Relaxed structures: P-3m1 Ag2F(10-10) on Pm-3m TmIn3(110)

5 cells of Ag2F(10-10) on 3 of TmIn3(110), with [1-21-3] along [1-10]; the film is strained by +4.3% and −0.5% in the plane and −2.1% along its normal. The learned potential PET-MAD placed the film on the substrate, for up to three pairs of terminations. DFT then relaxed up to 6 Å on each side of the interface, with the rest of the substrate held and the rest of the film rigid, and the same atoms of each slab alone.

The interface (50 Ag, 25 F, 36 In and 12 Tm atoms), relaxed in r2SCAN+rVV10:
123
Lattice="0 6.4407 0 -13.6629 0 0 0 0 38.4" pbc="T T F"
In -11.387 1.542 6.88
In -6.833 1.542 6.88
In -2.279 1.542 6.88
In -11.39 4.897 6.885
In -6.835 4.897 6.885
In -2.281 4.897 6.885
In -9.114 0.001 8.282
In -4.559 0.001 8.282
In -0.005 0.001 8.282
Tm -9.11 3.218 8.571
Tm -4.556 3.218 8.571
Tm -0.001 3.218 8.571
In -11.388 1.571 10.109
In -6.834 1.571 10.109
In -2.279 1.571 10.109
In -11.386 4.873 10.108
In -6.831 4.873 10.108
In -2.277 4.873 10.108
Tm -9.109 0 11.778
Tm -4.554 0 11.778
Tm 0 0 11.778
In -9.109 3.22 11.778
In -4.554 3.22 11.778
In 0 3.22 11.778
In -11.395 1.628 13.293
In -6.825 1.577 13.419
In -6.823 4.834 13.372
In -11.395 4.882 13.429
In -2.286 4.851 13.403
In -2.288 1.585 13.45
Tm -9.087 3.19 14.882
Tm -0.034 3.235 14.923
Tm -4.571 3.25 14.921
In -4.56 0.027 15.117
In -0.02 0 15.111
In -9.117 6.427 15.075
In -11.409 1.626 16.365
In -6.896 4.865 16.548
In -2.297 1.762 16.744
In -11.453 4.718 16.705
In -2.278 4.983 16.716
In -6.71 1.505 16.851
In -9.041 3.179 18.009
In -4.674 3.474 18.167
In -0.002 3.313 18.293
Tm -9.453 6.375 18.676
F -11.51 0.583 18.792
Tm -13.633 0.135 18.866
Tm -3.854 0.445 19.283
Ag -6.571 5.175 19.293
Ag -2.316 4.329 19.517
Ag -6.983 1.533 19.721
Ag -11.311 3.391 19.85
F -1.81 0.678 19.867
F -10.016 5.828 20.544
Ag -8.568 3.634 20.64
F -4.125 1.835 20.705
F -13.057 6.264 20.753
Ag -4.588 4.645 21.227
Ag -9.956 1.377 21.749
Ag -12.842 2.104 21.722
Ag -7.344 6.062 21.721
Ag -1.927 3.152 21.842
Ag -2.341 5.814 22.418
Ag -10.676 3.76 22.638
Ag -13.338 4.685 22.568
Ag -4.994 0.704 22.654
Ag -7.494 2.185 22.699
F -5.403 3.215 22.977
F -0.232 0.488 23.236
F -11.004 5.918 23.222
F -2.833 1.586 23.271
F -8.337 4.463 23.262
Ag -8.821 0.168 24.214
Ag -11.584 1.483 24.227
Ag -3.387 3.912 24.196
Ag -6.094 5.19 24.213
Ag -0.63 2.635 24.258
Ag -9.194 2.755 25.039
Ag -1.037 5.285 25.044
Ag -3.707 0.088 25.09
Ag -6.414 1.37 25.118
Ag -11.978 4.054 25.11
F -1.552 1.046 25.872
F -4.284 2.335 25.872
F -7.017 3.623 25.872
F -9.749 4.911 25.872
F -12.482 6.199 25.872
Ag -10.278 0.695 26.715
Ag -13.01 1.983 26.715
Ag -2.08 3.271 26.715
Ag -4.813 4.559 26.715
Ag -7.545 5.848 26.715
Ag -5.149 0.758 27.6
Ag -7.881 2.046 27.6
Ag -10.614 3.334 27.6
Ag -13.347 4.622 27.6
Ag -2.416 5.91 27.6
F -0.345 0.202 28.634
F -3.077 1.49 28.634
F -5.81 2.778 28.634
F -8.542 4.066 28.634
F -11.275 5.355 28.634
Ag -11.716 1.223 29.093
Ag -0.786 2.511 29.093
Ag -3.519 3.799 29.093
Ag -6.251 5.087 29.093
Ag -8.984 6.375 29.093
Ag -6.71 1.032 30.381
Ag -9.443 2.32 30.381
Ag -12.175 3.608 30.381
Ag -1.245 4.896 30.381
Ag -3.977 6.184 30.381
Ag -10.663 0.01 31.329
Ag -13.395 1.298 31.329
Ag -2.465 2.586 31.329
Ag -5.198 3.874 31.329
Ag -7.93 5.162 31.329
F -1.894 0.362 31.496
F -4.627 1.651 31.496
F -7.359 2.939 31.496
F -10.092 4.227 31.496
F -12.824 5.515 31.496

The strained slab of P-3m1 Ag2F(10-10) alone (50 Ag and 25 F atoms), relaxed in r2SCAN+rVV10:
75
Lattice="0 6.4407 0 -13.6629 0 0 0 0 25.6" pbc="T T F"
F -12.037 0.545 7.207
F -1.11 1.828 7.206
F -3.84 3.12 7.209
F -6.574 4.409 7.205
F -9.308 5.694 7.208
Ag -3.268 0.89 7.399
Ag -5.997 2.179 7.399
Ag -8.73 3.465 7.4
Ag -11.465 4.755 7.4
Ag -0.53 6.04 7.399
Ag -9.971 1.169 8.331
Ag -12.705 2.458 8.329
Ag -1.773 3.745 8.329
Ag -4.507 5.035 8.33
Ag -7.239 6.323 8.327
Ag -4.959 0.965 9.633
Ag -7.691 2.252 9.633
Ag -10.424 3.541 9.632
Ag -13.157 4.828 9.634
Ag -2.225 6.117 9.631
F -13.625 0.706 10.05
F -8.159 4.571 10.049
F -10.893 5.858 10.05
F -2.694 1.993 10.05
F -5.427 3.283 10.05
Ag -8.81 0.142 11.067
Ag -11.543 1.431 11.066
Ag -0.612 2.718 11.068
Ag -3.344 4.007 11.066
Ag -6.078 5.295 11.067
Ag -3.714 0.133 12.019
Ag -6.446 1.421 12.02
Ag -9.179 2.709 12.02
Ag -11.911 3.997 12.02
Ag -0.982 5.285 12.02
F -1.533 1.034 12.778
F -4.266 2.322 12.778
F -6.998 3.61 12.778
F -9.731 4.898 12.778
F -12.463 6.186 12.778
Ag -10.259 0.682 13.621
Ag -12.992 1.97 13.621
Ag -2.061 3.258 13.621
Ag -4.794 4.546 13.621
Ag -7.526 5.835 13.621
Ag -5.13 0.745 14.505
Ag -7.863 2.033 14.505
Ag -10.595 3.321 14.505
Ag -13.328 4.609 14.505
Ag -2.398 5.897 14.505
F -0.326 0.189 15.54
F -3.059 1.477 15.54
F -5.791 2.765 15.54
F -8.524 4.053 15.54
F -11.256 5.342 15.54
Ag -11.698 1.21 15.999
Ag -0.767 2.498 15.999
Ag -3.5 3.786 15.999
Ag -6.232 5.074 15.999
Ag -8.965 6.362 15.999
Ag -6.691 1.019 17.287
Ag -9.424 2.307 17.287
Ag -12.156 3.595 17.287
Ag -1.226 4.883 17.287
Ag -3.959 6.171 17.287
Ag -13.377 1.285 18.235
Ag -2.446 2.573 18.235
Ag -5.179 3.861 18.235
Ag -7.912 5.149 18.235
Ag -10.644 6.437 18.235
F -1.875 0.349 18.402
F -4.608 1.637 18.402
F -7.34 2.926 18.402
F -10.073 4.214 18.402
F -12.806 5.502 18.402

The interface (50 Ag, 25 F, 36 In and 12 Tm atoms), relaxed in r2SCAN+rVV10:
123
Lattice="0 6.4407 0 -13.6629 0 0 0 0 38.4" pbc="T T F"
In -9.11 3.222 6.926
In -4.556 3.222 6.926
In -0.002 3.222 6.926
Tm -9.111 0 7.144
Tm -4.556 0 7.144
Tm -0.002 0 7.144
In -11.388 1.668 8.521
In -6.834 1.668 8.521
In -2.28 1.668 8.521
In -11.388 4.777 8.527
In -6.833 4.777 8.527
In -2.279 4.777 8.527
In -9.109 0 10.277
In -4.555 0 10.277
In -0.001 0 10.277
Tm -13.661 3.219 10.313
Tm -9.107 3.219 10.313
Tm -4.552 3.219 10.313
In -11.386 1.61 11.883
In -6.831 1.61 11.883
In -2.277 1.61 11.883
In -11.386 4.83 11.883
In -6.831 4.83 11.883
In -2.277 4.83 11.883
In -9.121 3.22 13.439
Tm -4.582 0.004 13.511
Tm -0.031 0.004 13.482
In -4.579 3.228 13.485
In -0.026 3.227 13.48
Tm -9.109 6.434 13.526
In -11.428 1.527 15.136
In -6.876 1.625 15.08
In -6.896 4.795 15.134
In -11.411 4.85 15.114
In -2.324 1.625 15.171
In -2.328 4.841 15.162
Tm -9.249 3.176 16.543
Tm -13.631 3.234 16.683
Tm -4.613 3.225 16.688
In -0.077 6.44 16.656
In -4.756 6.434 16.768
In -9.125 6.361 16.905
In -7.021 1.756 18.326
F -1.252 3.458 18.283
In -2.586 1.352 18.557
In -11.265 1.713 18.567
In -11.673 4.856 18.677
In -3.023 4.843 18.997
In -6.451 4.974 18.965
Ag -0.064 0.403 19.384
Ag -8.852 3.587 19.359
Ag -4.726 2.709 19.657
Ag -9.547 6.093 19.842
Ag -13.259 3.001 20.137
F -7.221 0.334 20.191
F -4.753 5.483 20.461
F -10.278 1.718 20.665
F -1.928 4.233 20.714
Ag -2.232 0.26 21.311
Ag -7.697 2.437 21.548
Ag -10.757 3.955 21.454
Ag -13.265 5.296 21.585
Ag -5.101 1.06 21.689
Ag -8.255 5.048 22.205
Ag -2.838 2.708 22.32
Ag -5.451 3.815 22.284
Ag -10.927 0.085 22.419
Ag -13.648 1.431 22.373
F -8.725 0.869 23.041
F -0.585 3.579 23.138
F -3.345 4.938 23.079
F -6.156 5.976 23.078
F -11.492 2.295 23.151
Ag -3.76 0.602 24.036
Ag -6.538 1.823 24.048
Ag -9.283 3.102 23.963
Ag -12.027 4.452 24.029
Ag -1.131 5.763 23.967
Ag -6.937 4.461 24.832
Ag -9.622 5.739 24.844
Ag -12.392 0.613 24.868
Ag -1.435 1.933 24.85
Ag -4.185 3.219 24.851
F -7.457 0.241 25.657
F -10.19 1.529 25.657
F -12.922 2.817 25.657
F -1.992 4.105 25.657
F -4.724 5.393 25.657
Ag -5.253 1.177 26.5
Ag -7.985 2.466 26.5
Ag -10.718 3.754 26.5
Ag -13.45 5.042 26.5
Ag -2.52 6.33 26.5
Ag -0.124 1.24 27.384
Ag -2.856 2.528 27.384
Ag -5.589 3.816 27.384
Ag -8.322 5.105 27.384
Ag -11.054 6.393 27.384
F -8.983 0.684 28.419
F -11.715 1.972 28.419
F -0.785 3.261 28.419
F -3.517 4.549 28.419
F -6.25 5.837 28.419
Ag -3.959 0.417 28.878
Ag -6.691 1.705 28.878
Ag -9.424 2.993 28.878
Ag -12.156 4.282 28.878
Ag -1.226 5.57 28.878
Ag -12.615 0.226 30.166
Ag -1.685 1.514 30.166
Ag -4.418 2.802 30.166
Ag -7.15 4.09 30.166
Ag -9.883 5.378 30.166
Ag -5.638 0.492 31.114
Ag -8.37 1.78 31.114
Ag -11.103 3.068 31.114
Ag -0.173 4.356 31.114
Ag -2.905 5.644 31.114
F -10.532 0.845 31.281
F -13.264 2.133 31.281
F -2.334 3.421 31.281
F -5.067 4.709 31.281
F -7.799 5.997 31.281
